Relaxed structures from a DFT study of the As vacancy at the As core of the 30° Shockley partial in GaAs (F-43m)

They can include metastable forms and reference structures, such as a clean host or a free molecule. Learned potentials proposed many of the starting structures, and made any amorphous part.

The defect in the dipole's cell (As287Ga288, charge -2, net moment 1 μB), relaxed in r2SCAN:
575
Lattice="21.4436 -19.6645 0.9696 20.3312 19.6645 -0.8532 0 0 16.0337" pbc="T T T"
As 12.494 9.388 -0.364
Ga 28.73 10.282 -0.292
As 17.184 6.12 -0.189
As 24.155 6.134 -0.154
Ga 19.505 6.935 -0.155
Ga 26.46 6.963 -0.207
As 19.486 9.389 -0.165
As 26.436 9.417 -0.209
Ga 14.825 10.205 -0.236
Ga 21.804 10.21 -0.158
As 14.854 12.669 -0.207
Ga 24.216 3.679 -0.101
As 21.81 12.662 -0.119
Ga 17.185 13.484 -0.131
Ga 24.122 13.489 -0.149
As 24.149 15.932 -0.065
As 17.252 15.942 -0.043
Ga 19.587 16.774 -0.015
As 12.809 -0.451 0.084
Ga 26.86 -2.86 0.233
Ga 12.935 -2.88 0.283
Ga 10.674 -6.07 0.4
As 10.627 -3.619 0.363
As 31.642 -3.589 0.393
Ga 31.623 -6.074 0.494
As 8.394 -6.947 0.595
Ga 6.116 -2.885 0.733
Ga 33.999 -2.806 0.862
As 6.175 -0.441 0.987
Ga 3.944 0.416 0.961
As 41.226 -0.426 1.105
Ga 38.939 0.41 1.163
As 4.246 2.861 1.213
As 34.161 -0.361 1.28
Ga 6.645 3.58 1.271
As 6.659 6.072 1.37
Ga 34.487 3.762 1.503
As 34.523 6.206 1.53
Ga 8.992 6.891 1.547
Ga 11.327 10.238 1.613
As 11.417 2.79 1.692
As 32.188 3.005 1.672
As 13.685 6.117 1.719
Ga 29.908 7.025 1.668
As 29.889 9.466 1.687
As 9.396 -0.518 1.803
Ga 13.718 3.654 1.797
Ga 27.678 3.692 1.846
As 27.623 6.15 1.787
Ga 16.008 6.936 1.802
As 15.999 9.396 1.782
As 22.962 9.392 1.843
Ga 18.323 10.21 1.837
Ga 25.272 10.217 1.806
As 25.267 12.663 1.84
As 18.418 2.851 1.899
As 25.382 2.861 1.906
Ga 20.731 3.666 1.913
As 20.675 6.12 1.858
Ga 22.987 6.94 1.851
As 18.34 12.668 1.876
Ga 20.662 13.489 1.895
As 23.218 -0.421 2.04
As 30.043 -0.406 1.952
Ga 18.532 0.399 2.044
Ga 25.517 0.406 2.004
As 20.712 15.944 1.983
Ga 23.034 16.778 1.963
As 16.226 -0.417 2.066
Ga 11.608 0.347 2.068
As 18.733 -16.789 2.21
Ga 21.051 -15.965 2.18
As 21.041 -3.687 2.179
Ga 16.383 -2.864 2.197
Ga 23.353 -2.874 2.185
As 21.112 -13.508 2.253
Ga 16.499 -12.661 2.308
Ga 23.438 -12.697 2.264
As 16.5 -10.212 2.325
As 23.455 -10.238 2.289
Ga 18.811 -9.404 2.286
Ga 25.784 -9.433 2.334
As 18.788 -6.952 2.263
As 25.772 -6.971 2.304
Ga 14.14 -6.134 2.334
Ga 21.1 -6.141 2.251
As 14.094 -3.693 2.283
As 28.053 -3.684 2.281
Ga 30.372 -2.821 2.318
Ga 11.854 -9.352 2.432
As 11.817 -6.893 2.423
Ga 28.096 -6.143 2.376
Ga 9.52 -2.847 2.424
Ga 32.169 0.663 2.374
As 30.453 -10.285 2.481
As 32.792 -6.944 2.533
Ga 7.239 -6.169 2.627
As 7.253 -3.743 2.691
Ga 35.133 -6.154 2.756
As 35.189 -3.693 2.844
Ga 37.546 -2.89 2.94
As 2.839 -0.422 2.982
Ga 0.558 0.412 3.043
Ga 7.496 0.386 2.956
As 37.788 -0.434 3.15
Ga 35.507 0.374 3.245
As 7.779 2.823 3.337
As 35.614 2.866 3.458
Ga 33.371 7.027 3.545
Ga 10.157 3.568 3.613
As 10.163 6.06 3.598
As 12.494 9.399 3.649
Ga 31.082 3.862 3.686
As 31.048 6.278 3.674
Ga 12.488 6.92 3.696
Ga 28.737 10.241 3.72
As 14.922 2.844 3.838
As 28.841 2.869 3.838
As 17.186 6.12 3.822
Ga 26.462 6.957 3.799
As 19.488 9.391 3.844
As 26.432 9.406 3.798
Ga 14.824 10.216 3.774
As 14.846 12.681 3.806
As 21.912 2.851 3.926
Ga 17.241 3.663 3.888
Ga 24.214 3.672 3.904
As 24.157 6.126 3.852
Ga 19.506 6.935 3.856
Ga 21.805 10.211 3.851
As 21.814 12.665 3.889
Ga 17.178 13.488 3.883
Ga 24.129 13.489 3.861
As 24.17 15.944 3.944
As 19.75 -0.42 4.039
Ga 22.047 0.398 4.029
Ga 28.913 0.386 3.975
As 17.232 15.945 3.978
Ga 19.563 16.775 4.001
As 26.629 -0.422 4.051
Ga 15.035 0.393 4.065
As 22.193 -16.788 4.178
Ga 17.58 -15.962 4.231
Ga 24.531 -15.968 4.187
As 17.571 -3.689 4.195
As 24.533 -3.699 4.213
Ga 19.871 -2.872 4.172
Ga 26.849 -2.869 4.248
As 12.721 -0.437 4.157
As 17.641 -13.503 4.295
As 24.594 -13.51 4.273
Ga 19.955 -12.687 4.264
Ga 26.938 -12.723 4.328
As 26.96 -10.251 4.35
As 19.968 -10.23 4.287
Ga 15.345 -9.401 4.34
Ga 22.287 -9.418 4.288
As 15.319 -6.958 4.318
As 22.269 -6.962 4.265
Ga 24.59 -6.154 4.292
Ga 17.624 -6.139 4.265
Ga 12.921 -2.879 4.284
As 13.032 -10.196 4.405
As 29.301 -6.945 4.406
As 31.659 -3.585 4.398
Ga 29.291 -9.425 4.456
Ga 10.668 -6.106 4.47
Ga 31.629 -6.072 4.498
As 10.616 -3.644 4.477
As 8.387 -6.985 4.608
Ga 6.16 -2.909 4.736
Ga 34.04 -2.842 4.854
As 6.335 -0.447 4.936
Ga 32.254 0.66 4.859
Ga 4.047 0.413 4.981
As 41.153 -0.425 5.14
Ga 38.867 0.415 5.208
As 4.242 2.873 5.224
As 34.376 -0.425 5.276
Ga 6.593 3.685 5.303
As 6.645 6.142 5.392
Ga 34.507 3.773 5.48
As 34.526 6.217 5.533
As 32.225 2.987 5.636
Ga 8.992 6.92 5.563
Ga 11.329 10.251 5.625
As 11.381 2.777 5.714
As 13.675 6.105 5.731
Ga 29.902 7.017 5.709
As 29.89 9.45 5.713
Ga 13.716 3.637 5.808
Ga 27.668 3.689 5.826
As 27.616 6.144 5.797
Ga 16.004 6.929 5.81
As 15.995 9.391 5.789
Ga 18.322 10.205 5.845
Ga 25.27 10.205 5.816
As 30.242 -0.347 5.946
As 18.437 2.853 5.908
As 25.373 2.856 5.915
Ga 20.745 3.668 5.922
As 20.681 6.121 5.866
Ga 22.992 6.937 5.857
As 22.96 9.388 5.851
As 18.34 12.663 5.881
As 25.259 12.651 5.854
Ga 20.662 13.485 5.902
As 16.305 -0.426 6.034
Ga 18.591 0.401 6.026
Ga 25.48 0.401 6.039
As 20.712 15.941 5.984
Ga 23.03 16.777 5.966
As 23.192 -0.428 6.061
As 18.717 -16.785 6.223
Ga 21.039 -15.96 6.191
As 21.041 -3.692 6.191
Ga 16.409 -2.877 6.192
Ga 23.351 -2.88 6.197
Ga 11.621 0.365 6.232
As 21.107 -13.503 6.263
Ga 16.505 -12.662 6.314
Ga 23.432 -12.687 6.276
As 16.502 -10.215 6.336
As 23.455 -10.229 6.299
Ga 18.813 -9.406 6.296
Ga 25.786 -9.425 6.343
As 18.787 -6.955 6.273
As 25.78 -6.961 6.312
Ga 14.161 -6.159 6.33
Ga 21.1 -6.145 6.262
As 14.121 -3.713 6.258
As 28.076 -3.664 6.285
Ga 30.4 -2.783 6.317
Ga 11.876 -9.426 6.431
As 11.862 -6.992 6.416
Ga 28.108 -6.13 6.383
As 30.453 -10.265 6.493
As 32.79 -6.935 6.546
Ga 7.234 -6.206 6.639
Ga 9.526 -3.001 6.606
As 7.226 -3.772 6.726
Ga 35.129 -6.147 6.777
As 35.174 -3.686 6.88
Ga 37.526 -2.875 6.963
As 2.844 -0.421 6.955
Ga 0.567 0.416 7.018
Ga 7.333 0.424 7.011
As 37.704 -0.413 7.21
As 9.512 -0.613 7.25
Ga 35.41 0.454 7.336
As 7.756 2.846 7.323
As 35.596 2.916 7.478
Ga 10.155 3.584 7.645
As 10.156 6.07 7.608
Ga 33.369 7.013 7.566
Ga 31.082 3.741 7.676
As 31.067 6.194 7.679
Ga 12.487 6.923 7.707
As 12.494 9.401 7.656
Ga 28.726 10.236 7.731
As 14.947 2.845 7.843
As 28.811 2.89 7.838
As 17.194 6.128 7.83
Ga 26.457 6.945 7.811
As 26.428 9.394 7.809
Ga 14.827 10.211 7.783
As 14.854 12.674 7.812
Ga 28.996 0.444 7.911
As 21.913 2.85 7.94
Ga 17.256 3.674 7.892
Ga 24.216 3.673 7.916
As 24.151 6.125 7.864
Ga 19.513 6.939 7.864
As 19.488 9.393 7.853
Ga 21.805 10.209 7.861
As 21.807 12.662 7.899
Ga 17.186 13.487 7.888
Ga 24.12 13.481 7.874
As 26.696 -0.411 8.029
Ga 15.213 0.402 8.043
As 17.249 15.944 7.976
As 24.141 15.931 7.952
Ga 19.583 16.776 8.009
As 12.97 -0.467 8.114
As 19.738 -0.421 8.061
Ga 22.032 0.396 8.05
As 22.188 -16.786 8.184
Ga 24.522 -15.963 8.2
As 17.569 -3.692 8.208
As 24.542 -3.694 8.222
Ga 19.869 -2.873 8.182
Ga 17.582 -15.955 8.25
As 17.639 -13.497 8.31
As 24.59 -13.505 8.282
Ga 19.955 -12.685 8.279
As 19.971 -10.228 8.299
Ga 22.29 -9.417 8.302
As 15.317 -6.965 8.333
As 22.274 -6.96 8.275
Ga 24.597 -6.153 8.303
Ga 17.622 -6.143 8.277
Ga 12.993 -2.927 8.278
Ga 26.86 -2.861 8.25
Ga 26.926 -12.7 8.359
As 13.024 -10.203 8.443
As 26.954 -10.236 8.37
Ga 15.339 -9.41 8.351
As 29.296 -6.942 8.42
As 31.642 -3.585 8.411
Ga 29.289 -9.42 8.473
Ga 10.736 -6.292 8.472
Ga 31.623 -6.07 8.513
As 10.759 -3.889 8.471
As 8.397 -7.001 8.616
Ga 6.112 -2.91 8.758
Ga 33.999 -2.804 8.88
As 6.146 -0.441 8.939
Ga 3.91 0.428 9.015
As 41.218 -0.425 9.142
Ga 38.932 0.412 9.191
As 4.225 2.874 9.236
As 34.16 -0.359 9.298
Ga 6.592 3.665 9.324
As 6.643 6.126 9.407
Ga 34.487 3.762 9.524
As 34.522 6.206 9.554
Ga 8.99 6.906 9.586
Ga 11.328 10.243 9.636
As 11.427 2.793 9.705
As 32.188 3.005 9.692
As 13.687 6.12 9.736
Ga 29.907 7.018 9.692
As 29.89 9.457 9.717
As 9.591 -0.627 9.778
Ga 13.737 3.658 9.808
As 27.622 6.146 9.809
Ga 16.012 6.939 9.819
As 16 9.398 9.801
Ga 25.274 10.215 9.823
As 18.432 2.853 9.921
As 25.381 2.859 9.925
Ga 20.741 3.67 9.932
Ga 27.677 3.689 9.866
As 20.68 6.124 9.877
Ga 22.991 6.942 9.869
As 22.964 9.393 9.861
Ga 18.325 10.212 9.856
As 18.341 12.669 9.894
As 25.271 12.661 9.857
Ga 20.664 13.489 9.916
As 30.041 -0.405 9.97
Ga 25.516 0.404 10.023
As 20.716 15.943 10.002
Ga 23.04 16.775 9.991
As 16.306 -0.425 10.089
As 23.217 -0.422 10.061
Ga 11.788 0.37 10.059
Ga 18.589 0.403 10.062
As 18.73 -16.787 10.232
Ga 21.048 -15.963 10.207
As 21.044 -3.688 10.201
Ga 16.415 -2.876 10.211
Ga 23.355 -2.875 10.204
As 21.11 -13.506 10.276
Ga 16.499 -12.662 10.33
Ga 23.436 -12.696 10.295
As 16.501 -10.214 10.349
As 23.454 -10.237 10.314
Ga 18.812 -9.405 10.306
As 18.79 -6.953 10.284
As 25.771 -6.972 10.33
Ga 14.159 -6.162 10.347
Ga 21.102 -6.142 10.271
As 14.133 -3.72 10.288
As 28.051 -3.683 10.3
Ga 30.371 -2.82 10.337
Ga 25.784 -9.435 10.369
Ga 28.094 -6.142 10.397
Ga 9.592 -3.011 10.423
Ga 32.167 0.663 10.393
As 30.451 -10.275 10.506
Ga 11.872 -9.405 10.483
As 11.854 -6.964 10.513
As 32.792 -6.941 10.553
Ga 7.246 -6.181 10.637
As 7.271 -3.75 10.699
Ga 35.133 -6.153 10.775
Ga 7.504 0.363 10.839
As 35.188 -3.692 10.862
Ga 37.545 -2.89 10.96
As 2.856 -0.43 11.033
Ga 0.57 0.412 11.075
As 37.782 -0.435 11.173
Ga 35.503 0.373 11.266
As 7.809 2.79 11.301
As 35.613 2.865 11.479
As 10.166 6.034 11.616
Ga 33.375 7.02 11.58
Ga 10.184 3.531 11.668
Ga 31.082 3.862 11.707
As 31.049 6.277 11.698
Ga 12.484 6.907 11.719
As 12.492 9.389 11.666
Ga 28.74 10.271 11.742
As 17.188 6.122 11.839
Ga 26.466 6.969 11.819
As 26.439 9.421 11.818
Ga 14.821 10.21 11.794
As 14.845 12.676 11.823
As 14.925 2.842 11.853
As 21.916 2.855 11.947
As 28.84 2.87 11.858
Ga 17.242 3.668 11.906
Ga 24.217 3.678 11.924
As 24.162 6.134 11.871
Ga 19.508 6.939 11.874
As 19.491 9.394 11.862
Ga 21.81 10.216 11.871
As 21.824 12.67 11.906
Ga 17.177 13.485 11.901
Ga 24.141 13.5 11.882
Ga 28.911 0.387 11.995
As 17.234 15.942 11.995
As 24.203 15.948 11.955
Ga 19.567 16.771 12.02
As 12.812 -0.448 12.13
As 19.757 -0.416 12.076
As 26.626 -0.421 12.071
Ga 15.095 0.398 12.058
Ga 22.052 0.402 12.056
As 22.198 -16.789 12.204
Ga 24.54 -15.976 12.231
As 17.573 -3.686 12.225
As 24.532 -3.697 12.235
Ga 12.924 -2.89 12.25
Ga 19.873 -2.869 12.194
Ga 17.579 -15.961 12.253
As 17.64 -13.501 12.317
As 24.596 -13.517 12.302
Ga 19.953 -12.685 12.287
As 19.967 -10.228 12.309
Ga 22.286 -9.417 12.311
As 22.267 -6.961 12.286
Ga 24.589 -6.152 12.315
Ga 17.626 -6.137 12.288
Ga 26.848 -2.868 12.268
Ga 26.944 -12.742 12.395
As 26.962 -10.264 12.388
Ga 15.347 -9.395 12.365
As 15.323 -6.951 12.351
As 29.299 -6.946 12.427
As 31.657 -3.587 12.416
As 13.041 -10.207 12.459
Ga 29.289 -9.426 12.485
Ga 31.628 -6.073 12.519
Ga 10.665 -6.041 12.503
As 8.393 -6.947 12.635
As 10.607 -3.563 12.552
Ga 6.197 -2.881 12.764
Ga 34.037 -2.844 12.873
As 6.509 -0.455 12.948
Ga 32.252 0.658 12.878
Ga 4.175 0.381 12.997
As 41.154 -0.429 13.159
Ga 38.869 0.414 13.226
As 4.283 2.843 13.245
As 34.373 -0.428 13.295
Ga 6.673 3.534 13.372
As 6.677 6.04 13.428
Ga 34.508 3.768 13.502
As 34.531 6.21 13.561
Ga 8.997 6.892 13.585
Ga 11.326 10.24 13.642
As 11.327 2.586 13.726
As 32.226 2.985 13.655
As 13.652 6.05 13.743
Ga 29.903 7.034 13.727
As 29.89 9.471 13.733
Ga 13.645 3.552 13.818
Ga 27.669 3.697 13.844
As 27.619 6.154 13.816
Ga 15.981 6.902 13.825
As 15.986 9.371 13.805
Ga 25.291 10.251 13.833
As 18.432 2.856 13.927
As 25.375 2.861 13.934
Ga 20.742 3.674 13.94
As 20.686 6.129 13.883
Ga 22.999 6.954 13.874
As 22.979 9.41 13.869
Ga 18.314 10.196 13.862
As 18.339 12.655 13.897
As 25.303 12.708 13.87
Ga 20.663 13.482 13.917
As 30.24 -0.349 13.964
As 20.722 15.938 13.997
Ga 23.048 16.77 13.977
As 16.277 -0.418 14.072
As 23.191 -0.423 14.087
Ga 11.355 0 14.104
Ga 18.569 0.404 14.056
Ga 25.48 0.406 14.061
As 18.72 -16.787 14.242
Ga 21.042 -15.963 14.214
As 21.038 -3.688 14.215
Ga 16.382 -2.87 14.211
Ga 23.348 -2.875 14.217
As 21.107 -13.506 14.283
Ga 16.504 -12.657 14.336
Ga 23.433 -12.691 14.3
As 23.456 -10.232 14.318
Ga 18.812 -9.401 14.317
As 25.78 -6.963 14.333
As 18.786 -6.95 14.298
Ga 14.15 -6.118 14.35
Ga 21.097 -6.141 14.282
As 14.088 -3.677 14.283
As 28.075 -3.664 14.304
Ga 30.4 -2.784 14.335
As 16.502 -10.209 14.361
Ga 25.787 -9.427 14.369
Ga 28.106 -6.13 14.402
As 30.453 -10.286 14.51
Ga 11.866 -9.377 14.461
As 11.845 -6.93 14.45
As 32.788 -6.943 14.563
Ga 9.575 -2.178 14.565
Ga 7.277 -6.063 14.661
As 7.372 -3.605 14.749
Ga 35.127 -6.152 14.794
As 35.173 -3.69 14.897
As 2.883 -0.431 14.941
Ga 37.526 -2.879 14.978
Ga 0.599 0.412 15.017
As 37.703 -0.417 15.224
Ga 7.829 -0.004 15.222
Ga 35.41 0.45 15.353
As 7.87 2.609 15.373
As 35.599 2.91 15.497
Ga 10.167 3.537 15.64
As 10.171 6.034 15.615
Ga 33.367 7.025 15.581
Ga 31.083 3.745 15.691
As 31.068 6.199 15.693
Ga 12.486 6.907 15.716
Ga 28.998 0.446 15.928
As 14.915 2.837 15.857
As 28.813 2.893 15.854
Ga 17.23 3.665 15.905
As 26.699 -0.409 16.046
Ga 15.079 0.393 16.047
As 21.912 2.854 15.957
As 19.717 -0.416 16.089
Ga 22.018 0.4 16.073
As 22.206 -16.791 16.197
Ga 24.547 -15.979 16.213
As 17.55 -3.68 16.229
As 24.542 -3.69 16.238
Ga 19.854 -2.868 16.202
Ga 17.582 -15.957 16.266
As 17.64 -13.498 16.326
As 24.601 -13.518 16.294
Ga 19.954 -12.684 16.294
As 19.971 -10.228 16.315
Ga 22.289 -9.415 16.317
As 22.274 -6.959 16.292
Ga 17.611 -6.131 16.297
Ga 24.595 -6.148 16.318
Ga 26.947 -12.737 16.366
As 26.961 -10.262 16.38
Ga 15.334 -9.39 16.369
As 15.304 -6.942 16.353
As 29.296 -6.949 16.434
As 13.02 -10.187 16.454
Ga 29.29 -9.43 16.485
